Relaxed structures: Pm-3m BaZrO3(100) on Ia-3 Sc2O3(100)

5 cells of BaZrO3(100) on 1 of Sc2O3(100), with [02-1] along [001]; the film is strained by +4.9% and +4.9% in the plane and −2.0% along its normal. The learned potential PET-MAD placed the film on the substrate, for up to three pairs of terminations. DFT then relaxed up to 6 Å on each side of the interface, with the rest of the substrate held and the rest of the film rigid, and the same atoms of each slab alone.

The interface (25 Ba, 171 O, 64 Sc and 25 Zr atoms), relaxed in r2SCAN+rVV10:
285
Lattice="9.8413 0 0 0 9.8413 0 0 0 53.76" pbc="T T F"
O 8.388 6.138 6.737
Sc 4.569 7.184 7.928
Sc 9.37 7.322 7.901
Sc 7.641 4.934 8.115
Sc 2.415 0.118 8.256
O 1.343 8.156 8.45
O 3.66 1.528 8.743
O 6.145 6.564 8.72
O 8.879 3.501 8.806
O 3.496 5.941 8.838
O 6.584 0.968 8.935
O 8.446 8.693 8.899
O 3.908 8.7 8.953
O 6.215 3.91 9.197
O 1.175 1.056 9.354
O 8.749 6.106 9.395
Sc 5.095 0.454 9.948
Sc 7.415 2.397 9.909
Sc 5.031 5.153 10.141
Sc 2.434 7.289 10.13
Sc 2.573 2.319 10.238
Sc 7.355 7.495 10.202
Sc 9.763 9.535 10.189
Sc 9.694 4.529 10.299
O 8.801 1.177 11.114
O 3.891 3.724 11.082
O 1.097 6.072 11.052
O 5.934 8.697 11.081
O 3.427 1.044 11.449
O 1.197 3.401 11.41
O 6.449 6.015 11.433
O 1.532 8.728 11.36
O 6.106 1.559 11.51
O 8.313 3.835 11.495
O 3.746 6.428 11.504
O 8.649 8.365 11.594
Sc 7.33 0.061 12.245
Sc 2.495 4.914 12.231
Sc 4.619 2.433 12.595
Sc 9.478 2.442 12.597
Sc 0.35 7.385 12.594
Sc 5.262 7.389 12.576
Sc 2.473 9.826 12.931
Sc 7.369 4.925 12.954
O 1.17 1.522 13.648
O 6.091 3.399 13.648
O 8.671 6.442 13.648
O 3.75 8.32 13.648
O 8.32 1.066 13.752
O 3.399 3.855 13.752
O 1.522 5.987 13.752
O 6.442 8.775 13.752
O 3.855 1.17 14.103
O 8.775 3.75 14.103
O 5.987 6.091 14.103
O 1.066 8.671 14.103
Sc 0 0.351 15.042
Sc 2.46 2.46 15.042
Sc 7.381 2.46 15.042
Sc 4.921 4.57 15.042
Sc 0 5.272 15.042
Sc 2.46 7.381 15.042
Sc 7.381 7.381 15.042
Sc 4.921 9.49 15.042
O 5.987 1.17 15.981
O 1.066 3.75 15.981
O 3.855 6.091 15.981
O 8.775 8.671 15.981
O 1.522 1.066 16.332
O 6.442 3.855 16.332
O 8.32 5.987 16.332
O 3.399 8.775 16.332
O 8.671 1.522 16.436
O 3.75 3.399 16.436
O 1.17 6.442 16.436
O 6.091 8.32 16.436
Sc 7.381 0 17.151
Sc 2.46 4.921 17.151
Sc 0.351 2.46 17.502
Sc 5.272 2.46 17.502
Sc 4.57 7.381 17.502
Sc 9.49 7.381 17.502
Sc 2.46 0 17.854
Sc 7.381 4.921 17.854
O 3.75 1.522 18.568
O 8.671 3.399 18.568
O 6.091 6.442 18.568
O 1.17 8.32 18.568
O 6.442 1.066 18.673
O 1.522 3.855 18.673
O 3.399 5.987 18.673
O 8.32 8.775 18.673
O 1.066 1.17 19.024
O 5.987 3.75 19.024
O 8.775 6.091 19.024
O 3.855 8.671 19.024
Sc 4.921 0.351 19.963
Sc 2.46 2.46 19.963
Sc 7.381 2.46 19.963
Sc 0 4.57 19.963
Sc 4.921 5.272 19.963
Sc 2.46 7.381 19.963
Sc 7.381 7.381 19.963
Sc 0 9.49 19.963
O 8.775 1.17 20.902
O 3.855 3.75 20.902
O 1.066 6.091 20.902
O 5.987 8.671 20.902
O 3.399 1.066 21.253
O 8.32 3.855 21.253
O 6.442 5.987 21.253
O 1.522 8.775 21.253
O 6.091 1.522 21.357
O 1.17 3.399 21.357
O 3.75 6.442 21.357
O 8.671 8.32 21.357
Sc 7.369 0.024 22.055
Sc 2.485 4.902 22.056
Sc 4.56 2.445 22.444
Sc 9.488 2.451 22.425
Sc 0.375 7.414 22.405
Sc 5.22 7.399 22.413
Sc 7.338 4.886 22.766
Sc 2.496 9.822 22.789
O 6.07 3.396 23.433
O 1.201 1.506 23.455
O 1.579 6.029 23.512
O 8.669 6.401 23.524
O 8.318 1.071 23.581
O 3.399 3.817 23.607
O 3.738 8.296 23.567
O 6.386 8.819 23.555
O 8.726 3.73 23.943
O 5.954 6.104 23.912
O 1.076 8.693 23.907
O 3.903 1.132 23.986
Sc 0.164 5.24 24.629
Sc 7.323 7.51 24.665
Sc 0.026 0.35 24.815
Sc 2.495 2.39 24.909
Sc 7.308 2.453 24.87
Sc 4.859 4.646 24.895
Sc 2.447 7.452 25.016
Sc 4.81 9.408 25.097
O 1.126 3.756 25.56
O 8.733 8.678 25.573
O 3.656 5.984 25.814
O 6.018 1.054 26.024
O 6.358 3.827 26.031
O 0.846 6.434 26.146
O 1.417 1.098 26.175
O 6.199 8.145 26.222
O 3.35 8.735 26.294
O 8.55 1.567 26.364
O 3.623 3.32 26.487
Sc 7.543 9.537 26.822
Sc 2.145 5.099 26.905
Sc 0.329 2.499 27.116
Sc 5.277 2.564 27.217
O 0.806 4.146 28.138
Ba 4.855 7.321 28.248
Ba 1.622 9.347 28.38
Ba 9.028 5.974 28.545
O 8.102 8.792 28.615
O 4.618 1.139 28.728
O 2.563 6.183 28.671
O 5.924 3.868 28.803
O 0.273 1.663 28.931
Ba 7.381 1.606 29.295
Ba 3.269 3.496 29.329
O 7.213 6.39 30.491
O 0.359 7.404 30.519
O 3.288 8.422 30.466
Zr 4.345 0.598 30.729
O 8.339 3.518 30.714
Zr 6.216 4.581 30.72
Zr 2.269 6.542 30.685
Zr 8.155 8.524 30.739
O 2.405 1.542 30.84
Zr 0.394 2.634 30.758
O 4.34 5.442 30.843
O 6.248 9.404 30.826
O 1.409 4.455 30.968
O 9.011 0.472 31.083
O 5.295 2.451 31.127
O 2.351 6.583 32.745
O 4.224 0.355 32.793
O 0.363 2.42 32.781
O 6.395 4.516 32.778
Ba 9.16 5.501 32.785
Ba 5.239 7.469 32.771
O 8.184 8.146 32.76
Ba 1.363 9.473 32.757
Ba 7.24 1.585 32.902
Ba 3.322 3.494 32.89
Zr 4.292 0.524 34.822
O 9.212 0.524 34.822
O 2.323 1.509 34.822
Zr 0.355 2.493 34.822
O 5.276 2.493 34.822
O 8.228 3.477 34.822
O 1.339 4.461 34.822
Zr 6.26 4.461 34.822
O 4.292 5.445 34.822
Zr 2.323 6.429 34.822
O 7.244 6.429 34.822
O 0.355 7.413 34.822
O 3.307 8.398 34.822
Zr 8.228 8.398 34.822
O 6.26 9.382 34.822
O 4.292 0.524 36.877
Ba 7.244 1.509 36.877
O 0.355 2.493 36.877
Ba 3.307 3.477 36.877
O 6.26 4.461 36.877
Ba 9.212 5.445 36.877
O 2.323 6.429 36.877
Ba 5.276 7.413 36.877
O 8.228 8.398 36.877
Ba 1.339 9.382 36.877
Zr 4.292 0.524 38.932
O 9.212 0.524 38.932
O 2.323 1.509 38.932
Zr 0.355 2.493 38.932
O 5.276 2.493 38.932
O 8.228 3.477 38.932
O 1.339 4.461 38.932
Zr 6.26 4.461 38.932
O 4.292 5.445 38.932
Zr 2.323 6.429 38.932
O 7.244 6.429 38.932
O 0.355 7.413 38.932
O 3.307 8.398 38.932
Zr 8.228 8.398 38.932
O 6.26 9.382 38.932
O 4.292 0.524 40.987
Ba 7.244 1.509 40.987
O 0.355 2.493 40.987
Ba 3.307 3.477 40.987
O 6.26 4.461 40.987
Ba 9.212 5.445 40.987
O 2.323 6.429 40.987
Ba 5.276 7.413 40.987
O 8.228 8.398 40.987
Ba 1.339 9.382 40.987
Zr 4.197 0.489 43.015
O 9.227 0.566 43.021
O 2.357 1.5 43.023
Zr 0.261 2.457 43.015
O 5.29 2.534 43.021
O 8.262 3.469 43.023
Zr 6.165 4.425 43.015
O 1.354 4.503 43.021
O 4.325 5.437 43.023
Zr 2.229 6.393 43.015
O 7.259 6.471 43.021
O 0.389 7.405 43.023
O 3.322 8.439 43.021
Zr 8.134 8.362 43.015
O 6.294 9.373 43.023
O 4.369 0.56 45.096
O 0.433 2.528 45.096
O 6.338 4.496 45.096
O 2.401 6.465 45.096
O 8.306 8.433 45.096
Ba 7.151 1.464 45.211
Ba 3.214 3.432 45.211
Ba 9.119 5.401 45.211
Ba 5.183 7.369 45.211
Ba 1.246 9.337 45.211
Zr 4.155 0.475 47.024
O 9.257 0.594 47.032
O 2.4 1.481 47.035
Zr 0.219 2.443 47.024
O 5.32 2.562 47.032
O 8.305 3.449 47.035
Zr 6.124 4.412 47.024
O 1.384 4.531 47.032
O 4.368 5.417 47.035
Zr 2.187 6.38 47.024
O 7.288 6.499 47.032
O 0.432 7.385 47.035
Zr 8.092 8.348 47.024
O 3.352 8.467 47.032
O 6.337 9.354 47.035

The strained slab of Pm-3m BaZrO3(100) alone (25 Ba, 75 O and 25 Zr atoms), relaxed in r2SCAN+rVV10:
125
Lattice="9.8413 0 0 0 9.8413 0 0 0 32" pbc="T T F"
O 4.168 0.264 6.848
O 6.161 4.237 6.843
O 0.166 2.207 6.853
O 2.53 6.335 6.854
O 8.511 8.278 6.856
Ba 7.292 1.754 7.043
Ba 3.421 3.748 7.039
Ba 5.037 7.615 7.024
Ba 1.218 9.574 7.034
Ba 9.199 5.714 7.057
Zr 4.243 0.641 8.801
O 2.311 1.541 8.84
Zr 0.354 2.609 8.801
O 8.245 3.524 8.839
O 1.315 4.455 8.757
Zr 6.264 4.587 8.814
O 7.23 6.43 8.783
Zr 2.293 6.536 8.844
Zr 8.166 8.521 8.81
O 6.269 9.392 8.784
O 9.166 0.501 8.946
O 5.232 2.462 8.851
O 4.337 5.443 8.901
O 0.4 7.381 8.897
O 3.284 8.365 8.941
O 4.298 0.445 10.906
O 0.342 2.452 10.902
O 6.279 4.37 10.906
O 2.345 6.281 10.919
O 8.226 8.284 10.905
Ba 7.228 1.596 10.955
Ba 3.314 3.553 10.967
Ba 9.198 5.517 10.976
Ba 5.236 7.496 10.963
Ba 1.298 9.466 10.951
Zr 4.285 0.518 12.949
O 9.206 0.518 12.949
O 2.317 1.502 12.949
Zr 0.349 2.486 12.949
O 5.269 2.486 12.949
O 8.222 3.47 12.949
O 1.333 4.455 12.949
Zr 6.253 4.455 12.949
O 4.285 5.439 12.949
Zr 2.317 6.423 12.949
O 7.238 6.423 12.949
O 0.349 7.407 12.949
O 3.301 8.391 12.949
Zr 8.222 8.391 12.949
O 6.253 9.375 12.949
O 4.285 0.518 15.004
Ba 7.238 1.502 15.004
O 0.349 2.486 15.004
Ba 3.301 3.47 15.004
O 6.253 4.455 15.004
Ba 9.206 5.439 15.004
O 2.317 6.423 15.004
Ba 5.269 7.407 15.004
O 8.222 8.391 15.004
Ba 1.333 9.375 15.004
Zr 4.285 0.518 17.058
O 9.206 0.518 17.058
O 2.317 1.502 17.058
Zr 0.349 2.486 17.058
O 5.269 2.486 17.058
O 8.222 3.47 17.058
O 1.333 4.455 17.058
Zr 6.253 4.455 17.058
O 4.285 5.439 17.058
Zr 2.317 6.423 17.058
O 7.238 6.423 17.058
O 0.349 7.407 17.058
O 3.301 8.391 17.058
Zr 8.222 8.391 17.058
O 6.253 9.375 17.058
O 4.285 0.518 19.113
Ba 7.238 1.502 19.113
O 0.349 2.486 19.113
Ba 3.301 3.47 19.113
O 6.253 4.455 19.113
Ba 9.206 5.439 19.113
O 2.317 6.423 19.113
Ba 5.269 7.407 19.113
O 8.222 8.391 19.113
Ba 1.333 9.375 19.113
Zr 4.191 0.482 21.142
O 9.221 0.559 21.148
O 2.351 1.494 21.149
Zr 0.255 2.45 21.142
O 5.284 2.528 21.148
O 8.256 3.462 21.149
Zr 6.159 4.418 21.142
O 1.348 4.496 21.148
O 4.319 5.43 21.149
Zr 2.223 6.387 21.142
O 7.253 6.464 21.148
O 0.383 7.399 21.149
O 3.316 8.433 21.148
Zr 8.128 8.355 21.142
O 6.287 9.367 21.149
O 4.363 0.553 23.223
O 0.427 2.522 23.223
O 6.332 4.49 23.223
O 2.395 6.458 23.223
O 8.3 8.426 23.223
Ba 7.145 1.458 23.338
Ba 3.208 3.426 23.338
Ba 9.113 5.394 23.338
Ba 5.176 7.362 23.338
Ba 1.24 9.331 23.338
Zr 4.149 0.469 25.151
O 9.251 0.588 25.159
O 2.394 1.474 25.162
Zr 0.213 2.437 25.151
O 5.314 2.556 25.159
O 8.299 3.442 25.162
Zr 6.118 4.405 25.151
O 1.378 4.524 25.159
O 4.362 5.41 25.162
Zr 2.181 6.373 25.151
O 7.282 6.492 25.159
O 0.425 7.379 25.162
Zr 8.086 8.342 25.151
O 3.346 8.461 25.159
O 6.33 9.347 25.162
